Relaxed structures from a DFT study of interstitial Cu at the Lomer edge dislocation in Si (Fd-3m)

They can include metastable forms and reference structures, such as a clean host or a free molecule. Learned potentials proposed many of the starting structures, and made any amorphous part.

The defect in the dipole's cell (CuSi560, charge +1), relaxed in r2SCAN:
561
Lattice="19.118 -19.3038 -1.9265 19.1181 19.3038 1.9234 0 0 15.3992" pbc="T T T"
Si 19.207 -17.248 -0.004
Si 21.223 -15.864 -0.004
Si 17.4 -15.838 -0.004
Si 15.891 -11.687 0.002
Si 19.629 -11.741 -0.003
Si 23.471 -11.73 -0.004
Si 12.126 -11.56 0.003
Si 25.451 -10.364 -0.006
Si 10.195 -10.294 0.002
Si 14.05 -10.297 0.001
Si 17.781 -10.324 0
Si 21.552 -10.346 -0.004
Si 8.275 -6.473 0.001
Si 12.115 -6.474 0.001
Si 15.824 -6.313 0
Si 19.525 -6.197 -0.002
Si 23.391 -6.166 -0.005
Si 27.35 -6.027 -0.008
Si 31.278 -6.027 -0.007
Si 10.195 -5.239 0
Si 6.493 -5.024 0
Si 13.897 -5.025 0
Si 17.574 -4.817 -0.002
Si 21.388 -4.808 -0.004
Si 25.283 -4.74 -0.011
Si 33.344 -4.739 -0.007
Si 29.312 -4.562 -0.014
Si 9.004 -1.245 -0.001
Si 11.385 -1.245 0
Si 5.416 -0.765 -0.001
Si 14.972 -0.765 -0.002
Si 1.549 -0.709 -0.001
Si 18.839 -0.709 -0.002
Si 22.708 -0.666 -0.006
Si 35.916 -0.667 -0.006
Si 26.647 -0.543 -0.011
Si 31.976 -0.548 -0.01
Si 18.867 -18.591 1.922
Si 17.583 -14.486 1.923
Si 21.399 -14.494 1.922
Si 19.535 -13.107 1.922
Si 23.399 -13.132 1.921
Si 15.823 -13.001 1.926
Si 10.195 -9.013 1.927
Si 14.049 -9.012 1.926
Si 17.78 -8.988 1.924
Si 21.549 -8.956 1.921
Si 25.451 -8.929 1.919
Si 29.316 -8.923 1.917
Si 8.265 -7.748 1.926
Si 12.127 -7.748 1.926
Si 15.892 -7.625 1.925
Si 19.624 -7.564 1.922
Si 23.467 -7.571 1.918
Si 27.38 -7.477 1.915
Si 10.195 -3.993 1.925
Si 6.587 -3.723 1.925
Si 13.804 -3.724 1.924
Si 17.382 -3.461 1.923
Si 21.204 -3.438 1.921
Si 25.144 -3.343 1.914
Si 33.482 -3.344 1.918
Si 29.322 -3.096 1.917
Si 8.507 -2.477 1.924
Si 11.883 -2.478 1.925
Si 4.992 -2.098 1.925
Si 15.397 -2.098 1.923
Si 19.189 -2.052 1.923
Si 23.04 -2.018 1.918
Si 35.585 -2.02 1.919
Si 27.034 -1.891 1.914
Si 31.589 -1.896 1.915
Si 7.942 1.897 1.923
Si 12.445 1.897 1.923
Si 3.945 2.023 1.923
Si 16.443 2.024 1.922
Si 20.296 2.058 1.92
Si 24.073 2.122 1.904
Si 34.537 2.101 1.914
Si 30.981 2.437 1.94
Si 27.632 2.465 1.9
Si 10.193 3.114 1.922
Si 6.048 3.346 1.922
Si 14.338 3.346 1.922
Si 18.281 3.442 1.922
Si 22.093 3.48 1.919
Si 25.701 3.712 1.934
Si 32.91 3.694 1.94
Si 29.319 3.979 1.94
Si 8.259 7.488 1.921
Si 12.131 7.487 1.92
Si 16.037 7.573 1.921
Si 19.877 7.567 1.922
Si 23.613 7.625 1.924
Si 27.382 7.746 1.927
Si 10.195 8.932 1.919
Si 14.058 8.937 1.918
Si 17.954 8.959 1.922
Si 21.724 8.985 1.923
Si 25.458 9.009 1.925
Si 23.685 12.993 1.924
Si 16.118 13.137 1.922
Si 19.982 13.108 1.923
Si 18.119 14.497 1.922
Si 21.933 14.487 1.923
Si 19.207 -17.248 3.848
Si 21.222 -15.864 3.847
Si 17.399 -15.839 3.849
Si 15.891 -11.686 3.85
Si 19.629 -11.74 3.848
Si 23.471 -11.73 3.846
Si 25.451 -10.364 3.844
Si 17.781 -10.324 3.849
Si 21.552 -10.346 3.846
Si 15.824 -6.313 3.85
Si 19.525 -6.198 3.847
Si 23.39 -6.171 3.843
Si 27.359 -6.03 3.842
Si 31.297 -6.043 3.835
Si 13.898 -5.025 3.85
Si 17.574 -4.817 3.848
Si 21.389 -4.808 3.846
Si 25.286 -4.749 3.828
Si 33.358 -4.745 3.839
Si 29.34 -4.581 3.817
Si 9.005 -1.245 3.849
Si 11.385 -1.246 3.85
Si 5.419 -0.765 3.849
Si 14.969 -0.765 3.848
Si 1.555 -0.709 3.848
Si 18.832 -0.71 3.847
Si 22.689 -0.671 3.844
Si 35.93 -0.67 3.843
Si 26.531 -0.511 3.807
Si 32.023 -0.55 3.836
Si 7.551 0.546 3.848
Si 12.837 0.547 3.848
Si 3.614 0.67 3.849
Si 16.773 0.671 3.848
Si 20.634 0.716 3.847
Si 24.44 0.823 3.843
Si 34.137 0.777 3.841
Si 10.194 4.575 3.847
Si 6.173 4.744 3.847
Si 14.215 4.743 3.848
Si 18.106 4.811 3.848
Si 21.918 4.828 3.849
Si 8.234 6.04 3.846
Si 12.154 6.04 3.846
Si 16.105 6.172 3.847
Si 19.967 6.203 3.848
Si 23.677 6.313 3.849
Si 17.96 10.348 3.847
Si 21.727 10.32 3.848
Si 25.46 10.293 3.85
Si 14.064 10.37 3.843
Si 16.044 11.733 3.844
Si 19.884 11.741 3.847
Si 23.617 11.681 3.849
Si 12.139 11.819 3.837
Si 22.125 15.843 3.848
Si 18.304 15.866 3.847
Si 20.318 17.252 3.847
Si 12.126 -11.559 3.852
Si 10.195 -10.294 3.852
Si 14.05 -10.296 3.85
Si 8.276 -6.474 3.851
Si 12.115 -6.474 3.851
Si 10.196 -5.239 3.85
Si 6.495 -5.024 3.85
Si 30.499 1.194 3.897
Si 28.069 1.263 3.877
Si 25.607 5.026 3.85
Si 33.011 5.013 3.851
Si 29.311 5.237 3.856
Si 27.391 6.472 3.852
Si 31.234 6.469 3.851
Cu 28.853 -0.943 4.768
Si 29.449 -3.096 5.714
Si 18.861 -18.591 5.774
Si 17.584 -14.485 5.774
Si 21.399 -14.494 5.772
Si 19.535 -13.106 5.773
Si 23.4 -13.132 5.771
Si 15.824 -13 5.774
Si 10.195 -9.014 5.777
Si 14.049 -9.013 5.776
Si 17.78 -8.988 5.774
Si 21.549 -8.956 5.771
Si 25.451 -8.928 5.769
Si 29.316 -8.921 5.767
Si 8.264 -7.748 5.776
Si 12.126 -7.749 5.776
Si 15.892 -7.625 5.775
Si 19.624 -7.564 5.773
Si 23.468 -7.569 5.77
Si 27.38 -7.476 5.766
Si 10.196 -3.994 5.775
Si 6.589 -3.724 5.775
Si 13.804 -3.725 5.775
Si 17.381 -3.463 5.773
Si 21.197 -3.441 5.773
Si 25.112 -3.376 5.759
Si 33.535 -3.363 5.77
Si 8.509 -2.478 5.774
Si 11.884 -2.478 5.775
Si 4.996 -2.098 5.775
Si 15.396 -2.097 5.773
Si 19.185 -2.051 5.773
Si 23.03 -2.014 5.774
Si 35.61 -2.018 5.772
Si 31.68 -1.888 5.767
Si 26.873 -1.8 5.782
Si 7.942 1.897 5.773
Si 12.445 1.896 5.773
Si 3.944 2.023 5.774
Si 16.442 2.024 5.773
Si 20.295 2.058 5.774
Si 24.076 2.126 5.79
Si 34.533 2.102 5.773
Si 27.609 2.495 5.807
Si 30.991 2.466 5.799
Si 10.193 3.114 5.772
Si 6.048 3.346 5.773
Si 14.338 3.346 5.773
Si 18.28 3.442 5.773
Si 22.093 3.48 5.778
Si 25.685 3.736 5.781
Si 32.92 3.71 5.774
Si 29.313 3.992 5.779
Si 8.259 7.488 5.771
Si 12.131 7.487 5.771
Si 16.036 7.574 5.773
Si 19.877 7.568 5.774
Si 23.613 7.624 5.775
Si 27.381 7.747 5.777
Si 10.195 8.932 5.77
Si 14.057 8.939 5.771
Si 17.954 8.96 5.773
Si 21.724 8.986 5.774
Si 25.458 9.01 5.775
Si 23.687 12.992 5.774
Si 16.127 13.132 5.769
Si 19.986 13.107 5.773
Si 18.125 14.497 5.772
Si 21.936 14.487 5.773
Si 19.207 -17.248 7.699
Si 21.222 -15.864 7.697
Si 17.398 -15.841 7.698
Si 15.891 -11.686 7.7
Si 19.629 -11.74 7.698
Si 23.471 -11.729 7.695
Si 12.127 -11.56 7.703
Si 25.451 -10.364 7.694
Si 10.196 -10.294 7.702
Si 14.05 -10.297 7.701
Si 17.781 -10.324 7.699
Si 21.552 -10.345 7.696
Si 8.276 -6.475 7.702
Si 12.115 -6.475 7.701
Si 15.823 -6.314 7.7
Si 19.524 -6.199 7.698
Si 23.39 -6.168 7.695
Si 27.357 -6.013 7.68
Si 31.28 -6.015 7.683
Si 10.196 -5.239 7.7
Si 6.495 -5.024 7.701
Si 13.897 -5.025 7.7
Si 17.574 -4.818 7.699
Si 21.387 -4.808 7.699
Si 25.283 -4.741 7.701
Si 33.355 -4.741 7.7
Si 29.319 -4.526 7.691
Si 9.005 -1.245 7.699
Si 11.385 -1.246 7.7
Si 5.417 -0.765 7.7
Si 14.97 -0.765 7.698
Si 1.551 -0.709 7.7
Si 18.836 -0.709 7.699
Si 22.701 -0.666 7.703
Si 35.92 -0.666 7.699
Si 26.607 -0.499 7.739
Si 31.986 -0.539 7.705
Si 7.55 0.546 7.699
Si 12.838 0.546 7.698
Si 3.612 0.67 7.699
Si 16.775 0.671 7.698
Si 20.641 0.715 7.699
Si 24.483 0.793 7.716
Si 34.116 0.77 7.699
Si 28.114 1.245 7.712
Si 30.501 1.228 7.715
Si 10.194 4.575 7.697
Si 6.173 4.744 7.697
Si 14.215 4.743 7.698
Si 18.106 4.812 7.699
Si 21.917 4.829 7.705
Si 25.604 5.031 7.709
Si 33.013 5.015 7.699
Si 29.312 5.238 7.705
Si 8.234 6.04 7.696
Si 12.154 6.04 7.697
Si 16.105 6.172 7.698
Si 19.966 6.204 7.701
Si 23.675 6.316 7.702
Si 27.391 6.473 7.703
Si 31.235 6.47 7.7
Si 17.959 10.349 7.698
Si 21.727 10.32 7.699
Si 25.459 10.293 7.701
Si 14.062 10.374 7.696
Si 16.043 11.736 7.697
Si 19.883 11.742 7.698
Si 23.617 11.681 7.699
Si 12.135 11.827 7.693
Si 22.131 15.841 7.699
Si 18.32 15.862 7.698
Si 20.327 17.252 7.698
Si 18.858 -18.592 9.623
Si 17.583 -14.486 9.623
Si 21.4 -14.494 9.622
Si 19.535 -13.107 9.622
Si 23.4 -13.132 9.62
Si 15.826 -12.998 9.626
Si 10.196 -9.016 9.628
Si 14.048 -9.015 9.627
Si 17.779 -8.99 9.625
Si 21.549 -8.955 9.621
Si 25.453 -8.923 9.614
Si 29.314 -8.916 9.615
Si 8.265 -7.749 9.627
Si 12.126 -7.75 9.626
Si 15.891 -7.627 9.625
Si 19.623 -7.566 9.624
Si 23.467 -7.568 9.62
Si 27.382 -7.467 9.612
Si 10.195 -3.993 9.625
Si 6.586 -3.723 9.625
Si 13.804 -3.724 9.624
Si 17.383 -3.461 9.623
Si 21.206 -3.437 9.623
Si 25.151 -3.337 9.621
Si 33.475 -3.34 9.623
Si 29.315 -3.082 9.622
Si 8.507 -2.478 9.624
Si 11.883 -2.479 9.625
Si 4.991 -2.098 9.625
Si 15.397 -2.098 9.623
Si 19.19 -2.053 9.623
Si 23.044 -2.019 9.625
Si 35.58 -2.019 9.623
Si 27.043 -1.888 9.628
Si 31.581 -1.891 9.624
Si 7.942 1.897 9.623
Si 12.446 1.897 9.623
Si 3.944 2.023 9.624
Si 16.443 2.024 9.623
Si 20.297 2.058 9.625
Si 24.082 2.118 9.641
Si 34.531 2.102 9.624
Si 27.62 2.484 9.636
Si 31 2.472 9.636
Si 10.193 3.114 9.622
Si 6.048 3.346 9.623
Si 14.338 3.345 9.623
Si 18.282 3.441 9.624
Si 22.099 3.474 9.63
Si 25.695 3.724 9.629
Si 32.924 3.715 9.625
Si 29.314 3.99 9.628
Si 8.259 7.489 9.621
Si 12.131 7.488 9.621
Si 16.036 7.574 9.623
Si 19.876 7.569 9.626
Si 23.612 7.626 9.628
Si 27.382 7.746 9.628
Si 10.195 8.933 9.62
Si 14.057 8.94 9.621
Si 17.954 8.96 9.624
Si 21.723 8.987 9.625
Si 25.458 9.009 9.626
Si 23.687 12.991 9.625
Si 16.124 13.134 9.625
Si 19.985 13.107 9.625
Si 18.124 14.497 9.625
Si 21.936 14.487 9.624
Si 19.206 -17.248 11.547
Si 21.222 -15.864 11.546
Si 17.397 -15.842 11.547
Si 19.629 -11.74 11.547
Si 23.472 -11.728 11.544
Si 25.453 -10.36 11.541
Si 21.552 -10.345 11.546
Si 15.823 -6.313 11.55
Si 19.525 -6.198 11.547
Si 23.391 -6.166 11.544
Si 27.35 -6.026 11.54
Si 31.277 -6.026 11.54
Si 10.195 -5.239 11.55
Si 13.897 -5.025 11.55
Si 17.574 -4.817 11.548
Si 21.388 -4.808 11.547
Si 25.283 -4.739 11.543
Si 33.343 -4.739 11.545
Si 29.312 -4.563 11.537
Si 9.004 -1.245 11.549
Si 11.385 -1.246 11.549
Si 5.416 -0.765 11.549
Si 14.972 -0.765 11.548
Si 1.548 -0.709 11.549
Si 18.84 -0.709 11.548
Si 22.71 -0.665 11.549
Si 35.913 -0.666 11.547
Si 31.972 -0.541 11.548
Si 7.549 0.546 11.548
Si 12.839 0.546 11.548
Si 3.61 0.669 11.549
Si 16.777 0.67 11.548
Si 20.647 0.713 11.548
Si 34.106 0.767 11.547
Si 10.194 4.576 11.547
Si 6.173 4.744 11.547
Si 14.215 4.744 11.547
Si 18.106 4.812 11.548
Si 8.234 6.041 11.546
Si 12.154 6.04 11.546
Si 16.105 6.172 11.548
Si 17.959 10.349 11.549
Si 14.057 10.379 11.542
Si 16.042 11.735 11.549
Si 12.129 11.835 11.539
Si 22.124 15.843 11.549
Si 18.301 15.868 11.549
Si 20.316 17.252 11.548
Si 15.888 -11.691 11.555
Si 12.126 -11.564 11.555
Si 10.196 -10.296 11.553
Si 14.049 -10.299 11.553
Si 17.779 -10.327 11.551
Si 8.275 -6.474 11.551
Si 12.115 -6.474 11.55
Si 6.493 -5.024 11.55
Si 26.651 -0.537 11.552
Si 24.516 0.77 11.552
Si 28.12 1.24 11.552
Si 30.503 1.237 11.558
Si 21.919 4.826 11.554
Si 25.606 5.026 11.554
Si 33.017 5.018 11.551
Si 29.314 5.236 11.554
Si 19.968 6.202 11.551
Si 23.678 6.312 11.551
Si 27.393 6.47 11.553
Si 31.235 6.468 11.551
Si 21.728 10.319 11.551
Si 25.461 10.291 11.552
Si 19.884 11.741 11.55
Si 23.618 11.679 11.55
Si 18.859 -18.592 13.471
Si 17.584 -14.485 13.471
Si 21.4 -14.493 13.471
Si 19.535 -13.106 13.471
Si 23.4 -13.131 13.469
Si 15.819 -13.006 13.482
Si 10.195 -9.014 13.476
Si 14.049 -9.013 13.476
Si 17.78 -8.988 13.474
Si 21.55 -8.955 13.47
Si 25.45 -8.928 13.468
Si 29.313 -8.919 13.467
Si 8.264 -7.748 13.476
Si 12.126 -7.749 13.475
Si 15.892 -7.626 13.474
Si 19.624 -7.565 13.472
Si 23.467 -7.568 13.469
Si 27.377 -7.476 13.466
Si 10.195 -3.993 13.474
Si 6.586 -3.723 13.475
Si 13.804 -3.724 13.474
Si 17.383 -3.461 13.472
Si 21.207 -3.437 13.471
Si 25.154 -3.34 13.466
Si 33.472 -3.342 13.469
Si 29.314 -3.101 13.462
Si 8.507 -2.478 13.474
Si 11.883 -2.478 13.474
Si 4.991 -2.098 13.474
Si 15.398 -2.098 13.473
Si 19.191 -2.053 13.472
Si 23.047 -2.021 13.47
Si 35.578 -2.02 13.47
Si 27.05 -1.897 13.468
Si 31.576 -1.897 13.467
Si 7.942 1.897 13.473
Si 12.446 1.896 13.472
Si 3.944 2.023 13.473
Si 16.444 2.023 13.472
Si 20.299 2.058 13.472
Si 24.094 2.104 13.474
Si 34.529 2.1 13.47
Si 27.62 2.479 13.471
Si 31.004 2.474 13.479
Si 10.193 3.114 13.472
Si 6.048 3.346 13.472
Si 14.339 3.345 13.472
Si 18.283 3.44 13.472
Si 22.107 3.465 13.474
Si 25.697 3.721 13.477
Si 32.926 3.717 13.477
Si 29.314 3.986 13.478
Si 8.259 7.49 13.47
Si 12.13 7.49 13.47
Si 16.034 7.576 13.471
Si 19.876 7.57 13.473
Si 23.617 7.621 13.478
Si 27.384 7.741 13.48
Si 10.194 8.935 13.468
Si 14.054 8.943 13.469
Si 17.953 8.961 13.473
Si 21.726 8.983 13.476
Si 25.461 9.006 13.477
Si 23.685 12.993 13.474
Si 16.117 13.138 13.472
Si 19.981 13.109 13.473
Si 18.118 14.498 13.473
Si 21.933 14.487 13.473
Si 7.549 0.546 15.398
Si 12.838 0.546 15.397
Si 3.611 0.67 15.398
Si 16.777 0.67 15.397
Si 20.646 0.714 15.396
Si 24.512 0.768 15.395
Si 34.109 0.765 15.393
Si 28.124 1.226 15.383
Si 30.504 1.227 15.397
Si 10.194 4.576 15.396
Si 6.173 4.744 15.396
Si 14.215 4.744 15.396
Si 18.106 4.812 15.396
Si 21.918 4.828 15.393
Si 25.613 5.017 15.405
Si 33.007 5.005 15.411
Si 29.315 5.224 15.407
Si 8.233 6.041 15.395
Si 12.154 6.04 15.395
Si 16.105 6.172 15.395
Si 19.968 6.203 15.396
Si 23.683 6.306 15.403
Si 27.396 6.465 15.406
Si 31.234 6.463 15.405
Si 21.726 10.321 15.398
Si 25.459 10.293 15.4
Si 14.058 10.376 15.395
Si 17.957 10.35 15.398
Si 16.04 11.737 15.396
Si 19.882 11.742 15.398
Si 23.616 11.68 15.399
Si 12.131 11.829 15.392
Si 22.123 15.843 15.398
Si 18.299 15.868 15.397
Si 20.315 17.251 15.397
